Relaxed structures: F-43m TbNiSb(110) on P63/mmc MoTe2(0001)

4 cells of TbNiSb(110) on 10 of MoTe2(0001), with [001] along [1-100]; the film is strained by −0.8% and −2.8% in the plane and +1.2% along its normal. The learned potential PET-MAD placed the film on the substrate, for up to three pairs of terminations. DFT then relaxed up to 6 Å on each side of the interface, with the rest of the substrate held and the rest of the film rigid, and the same atoms of each slab alone.

The interface (40 Mo, 40 Ni, 40 Sb, 40 Tb and 80 Te atoms), relaxed in r2SCAN+rVV10:
240
Lattice="0 6.1415 0 -17.7291 0 0 0 0 61.44" pbc="T T F"
Te -15.961 1.024 6.731
Te -12.415 1.024 6.731
Te -8.87 1.024 6.731
Te -5.324 1.024 6.731
Te -1.778 1.024 6.731
Te -14.188 4.094 6.731
Te -10.642 4.094 6.731
Te -7.097 4.094 6.731
Te -3.551 4.094 6.731
Te -0.005 4.094 6.731
Mo -14.19 2.048 8.52
Mo -10.644 2.048 8.52
Mo -7.099 2.048 8.52
Mo -3.553 2.048 8.52
Mo -0.007 2.048 8.52
Mo -15.963 5.119 8.52
Mo -12.417 5.119 8.52
Mo -8.871 5.119 8.52
Mo -5.326 5.119 8.52
Mo -1.78 5.119 8.52
Te -15.962 1.024 10.314
Te -12.416 1.024 10.314
Te -8.87 1.024 10.314
Te -5.325 1.024 10.314
Te -1.779 1.024 10.314
Te -14.189 4.094 10.314
Te -10.643 4.094 10.314
Te -7.098 4.094 10.314
Te -3.552 4.094 10.314
Te -0.006 4.094 10.314
Te -14.183 2.047 13.792
Te -10.637 2.047 13.792
Te -7.092 2.047 13.792
Te -3.546 2.047 13.792
Te 0 2.047 13.792
Te -15.956 5.118 13.792
Te -12.41 5.118 13.792
Te -8.865 5.118 13.792
Te -5.319 5.118 13.792
Te -1.773 5.118 13.792
Mo -15.956 1.024 15.587
Mo -12.41 1.024 15.587
Mo -8.865 1.024 15.587
Mo -5.319 1.024 15.587
Mo -1.773 1.024 15.587
Mo -14.183 4.094 15.587
Mo -10.637 4.094 15.587
Mo -7.092 4.094 15.587
Mo -3.546 4.094 15.587
Mo 0 4.094 15.587
Te -14.183 2.047 17.383
Te -10.637 2.047 17.383
Te -7.092 2.047 17.383
Te -3.546 2.047 17.383
Te 0 2.047 17.383
Te -15.956 5.118 17.383
Te -12.41 5.118 17.383
Te -8.865 5.118 17.383
Te -5.319 5.118 17.383
Te -1.773 5.118 17.383
Te -15.956 1.024 20.912
Te -12.41 1.024 20.912
Te -8.865 1.024 20.912
Te -5.319 1.024 20.912
Te -1.773 1.024 20.912
Te -14.183 4.094 20.912
Te -10.637 4.094 20.912
Te -7.092 4.094 20.912
Te -3.546 4.094 20.912
Te 0 4.094 20.912
Mo -14.183 2.047 22.707
Mo -10.637 2.047 22.707
Mo -7.092 2.047 22.707
Mo -3.546 2.047 22.707
Mo 0 2.047 22.707
Mo -15.956 5.118 22.707
Mo -12.41 5.118 22.707
Mo -8.865 5.118 22.707
Mo -5.319 5.118 22.707
Mo -1.773 5.118 22.707
Te -15.956 1.024 24.502
Te -12.41 1.024 24.502
Te -8.865 1.024 24.502
Te -5.319 1.024 24.502
Te -1.773 1.024 24.502
Te -14.183 4.094 24.502
Te -10.637 4.094 24.502
Te -7.092 4.094 24.502
Te -3.546 4.094 24.502
Te 0 4.094 24.502
Te -5.31 5.1 27.85
Te -7.118 2.083 27.908
Te -3.501 2.083 27.908
Te -17.673 2.104 27.981
Te -14.173 2.065 28.033
Te -10.674 2.104 27.981
Te -8.911 5.119 27.966
Te -1.709 5.119 27.966
Te -15.905 5.176 28.194
Te -12.442 5.177 28.194
Mo -5.309 0.984 29.612
Mo -8.891 1.051 29.709
Mo -1.727 1.052 29.709
Mo -7.052 4.154 29.719
Mo -3.567 4.154 29.719
Mo -15.963 1.238 29.9
Mo -12.383 1.238 29.9
Mo -14.173 3.937 29.942
Mo -10.558 4.048 29.862
Mo -0.061 4.049 29.862
Te -7.017 2.037 31.4
Te -3.601 2.037 31.401
Te -15.97 5.176 31.543
Te -12.377 5.176 31.543
Te -8.789 5.188 31.542
Te -5.31 5.182 31.539
Te -1.829 5.188 31.541
Te -10.437 2.049 31.737
Te -0.18 2.048 31.737
Te -14.173 2.015 31.856
Tb -16.349 0.461 34.248
Tb -11.994 0.461 34.249
Tb -7.554 0.482 34.232
Tb -3.059 0.481 34.231
Ni -9.799 2.144 34.29
Ni -0.815 2.143 34.292
Ni -14.172 2.121 34.367
Sb -7.519 3.567 34.494
Sb -3.094 3.566 34.494
Ni -5.307 2.155 34.555
Sb -16.361 3.548 34.592
Sb -11.982 3.549 34.592
Sb -9.751 0.577 36.537
Sb -0.863 0.577 36.538
Sb -5.306 0.546 36.555
Sb -14.171 0.589 36.578
Tb -9.73 3.643 36.636
Tb -0.883 3.643 36.636
Ni -7.53 5.246 36.61
Ni -3.083 5.246 36.61
Tb -5.307 3.634 36.659
Tb -14.171 3.664 36.695
Ni -16.389 5.251 36.652
Ni -11.953 5.252 36.652
Tb -7.524 0.613 38.847
Tb -3.089 0.613 38.847
Tb -16.391 0.622 38.863
Tb -11.95 0.622 38.863
Ni -14.171 2.139 38.895
Ni -9.737 2.144 38.879
Ni -5.306 2.133 38.893
Ni -0.875 2.144 38.879
Sb -16.397 3.696 38.897
Sb -11.945 3.697 38.897
Sb -7.526 3.689 38.891
Sb -3.087 3.689 38.891
Sb -14.171 0.613 41.123
Sb -9.738 0.613 41.123
Sb -5.306 0.613 41.123
Sb -0.874 0.613 41.123
Tb -14.171 3.676 41.123
Tb -9.739 3.676 41.123
Tb -5.306 3.676 41.123
Tb -0.874 3.676 41.123
Ni -16.387 5.224 41.123
Ni -11.955 5.224 41.123
Ni -7.523 5.224 41.123
Ni -3.09 5.224 41.123
Tb -16.387 0.606 43.383
Tb -11.955 0.606 43.383
Tb -7.522 0.606 43.383
Tb -3.09 0.606 43.383
Ni -14.171 2.153 43.382
Ni -9.739 2.153 43.382
Ni -5.306 2.153 43.382
Ni -0.874 2.153 43.382
Sb -16.387 3.684 43.383
Sb -11.954 3.684 43.383
Sb -7.522 3.684 43.383
Sb -3.09 3.684 43.383
Sb -14.171 0.613 45.642
Sb -9.738 0.613 45.642
Sb -5.306 0.613 45.642
Sb -0.874 0.613 45.642
Tb -14.171 3.676 45.642
Tb -9.739 3.676 45.642
Tb -5.306 3.676 45.642
Tb -0.874 3.676 45.642
Ni -16.387 5.224 45.642
Ni -11.955 5.224 45.642
Ni -7.523 5.224 45.642
Ni -3.09 5.224 45.642
Tb -16.387 0.606 47.902
Tb -11.955 0.606 47.902
Tb -7.522 0.606 47.902
Tb -3.09 0.606 47.902
Ni -14.171 2.153 47.902
Ni -9.739 2.153 47.902
Ni -5.306 2.153 47.902
Ni -0.874 2.153 47.902
Sb -16.387 3.684 47.902
Sb -11.954 3.684 47.902
Sb -7.522 3.684 47.902
Sb -3.09 3.684 47.902
Sb -14.171 0.613 50.161
Sb -9.738 0.613 50.161
Sb -5.306 0.613 50.161
Sb -0.874 0.613 50.161
Tb -14.171 3.676 50.161
Tb -9.739 3.676 50.161
Tb -5.306 3.676 50.161
Tb -0.874 3.676 50.161
Ni -16.387 5.224 50.161
Ni -11.955 5.224 50.161
Ni -7.523 5.224 50.161
Ni -3.09 5.224 50.161
Tb -16.387 0.609 52.405
Tb -11.954 0.609 52.405
Tb -7.522 0.609 52.405
Tb -3.09 0.609 52.405
Ni -14.171 2.175 52.411
Ni -9.739 2.175 52.411
Ni -5.307 2.175 52.411
Ni -0.874 2.175 52.411
Sb -16.389 3.673 52.429
Sb -11.957 3.673 52.429
Sb -7.524 3.673 52.429
Sb -3.092 3.673 52.429
Ni -16.39 5.298 54.498
Ni -11.958 5.298 54.498
Ni -7.526 5.298 54.498
Ni -3.094 5.298 54.498
Sb -14.171 0.56 54.741
Sb -9.739 0.56 54.741
Sb -5.306 0.56 54.741
Sb -0.874 0.56 54.741
Tb -14.174 3.633 54.685
Tb -9.741 3.633 54.685
Tb -5.309 3.633 54.685
Tb -0.877 3.633 54.685

The strained slab of F-43m TbNiSb(110) alone (40 Ni, 40 Sb and 40 Tb atoms), relaxed in r2SCAN+rVV10:
120
Lattice="0 6.1415 0 -17.7291 0 0 0 0 33.6" pbc="T T F"
Sb -16.382 3.675 6.553
Sb -11.95 3.675 6.553
Sb -7.518 3.675 6.553
Sb -3.085 3.675 6.553
Tb -16.382 0.604 6.656
Tb -11.95 0.604 6.656
Tb -7.518 0.604 6.656
Tb -3.086 0.604 6.656
Ni -14.166 2.199 6.853
Ni -9.733 2.199 6.853
Ni -5.301 2.199 6.853
Ni -0.869 2.199 6.853
Sb -14.166 0.603 8.885
Sb -9.734 0.603 8.885
Sb -5.302 0.603 8.885
Sb -0.869 0.603 8.885
Tb -14.166 3.682 8.893
Tb -9.734 3.682 8.893
Tb -5.301 3.682 8.893
Tb -0.869 3.682 8.893
Ni -16.382 5.295 8.895
Ni -11.95 5.295 8.895
Ni -7.518 5.295 8.895
Ni -3.085 5.295 8.895
Tb -16.382 0.626 11.147
Tb -11.95 0.626 11.147
Tb -7.518 0.626 11.147
Tb -3.085 0.626 11.147
Ni -14.166 2.16 11.161
Ni -9.734 2.16 11.161
Ni -5.301 2.16 11.161
Ni -0.869 2.16 11.161
Sb -16.382 3.701 11.153
Sb -11.95 3.701 11.153
Sb -7.518 3.701 11.153
Sb -3.085 3.701 11.153
Sb -14.166 0.624 13.401
Sb -9.733 0.624 13.401
Sb -5.301 0.624 13.401
Sb -0.869 0.624 13.401
Tb -14.166 3.688 13.401
Tb -9.734 3.688 13.401
Tb -5.301 3.688 13.401
Tb -0.869 3.688 13.401
Ni -16.382 5.235 13.401
Ni -11.95 5.235 13.401
Ni -7.518 5.235 13.401
Ni -3.086 5.235 13.401
Tb -16.382 0.617 15.661
Tb -11.95 0.617 15.661
Tb -7.518 0.617 15.661
Tb -3.085 0.617 15.661
Ni -14.166 2.164 15.661
Ni -9.734 2.164 15.661
Ni -5.302 2.164 15.661
Ni -0.869 2.164 15.661
Sb -16.382 3.695 15.661
Sb -11.95 3.695 15.661
Sb -7.517 3.695 15.661
Sb -3.085 3.695 15.661
Sb -14.166 0.624 17.921
Sb -9.733 0.624 17.921
Sb -5.301 0.624 17.921
Sb -0.869 0.624 17.921
Tb -14.166 3.688 17.921
Tb -9.734 3.688 17.921
Tb -5.301 3.688 17.921
Tb -0.869 3.688 17.921
Ni -16.382 5.235 17.92
Ni -11.95 5.235 17.92
Ni -7.518 5.235 17.92
Ni -3.086 5.235 17.92
Tb -16.382 0.617 20.18
Tb -11.95 0.617 20.18
Tb -7.518 0.617 20.18
Tb -3.085 0.617 20.18
Ni -14.166 2.164 20.18
Ni -9.734 2.164 20.18
Ni -5.302 2.164 20.18
Ni -0.869 2.164 20.18
Sb -16.382 3.695 20.18
Sb -11.95 3.695 20.18
Sb -7.517 3.695 20.18
Sb -3.085 3.695 20.18
Sb -14.166 0.624 22.44
Sb -9.733 0.624 22.44
Sb -5.301 0.624 22.44
Sb -0.869 0.624 22.44
Tb -14.166 3.688 22.44
Tb -9.734 3.688 22.44
Tb -5.301 3.688 22.44
Tb -0.869 3.688 22.44
Ni -16.382 5.235 22.44
Ni -11.95 5.235 22.44
Ni -7.518 5.235 22.44
Ni -3.086 5.235 22.44
Tb -16.382 0.621 24.683
Tb -11.95 0.621 24.683
Tb -7.517 0.621 24.683
Tb -3.085 0.621 24.683
Ni -14.166 2.186 24.689
Ni -9.734 2.186 24.689
Ni -5.302 2.186 24.689
Ni -0.87 2.186 24.689
Sb -16.384 3.684 24.707
Sb -11.952 3.684 24.707
Sb -7.519 3.684 24.707
Sb -3.087 3.684 24.707
Ni -16.385 5.309 26.776
Ni -11.953 5.309 26.776
Ni -7.521 5.309 26.776
Ni -3.089 5.309 26.776
Sb -14.166 0.571 27.019
Sb -9.734 0.571 27.019
Sb -5.301 0.571 27.019
Sb -0.869 0.571 27.019
Tb -14.169 3.645 26.963
Tb -9.736 3.645 26.963
Tb -5.304 3.645 26.963
Tb -0.872 3.645 26.963
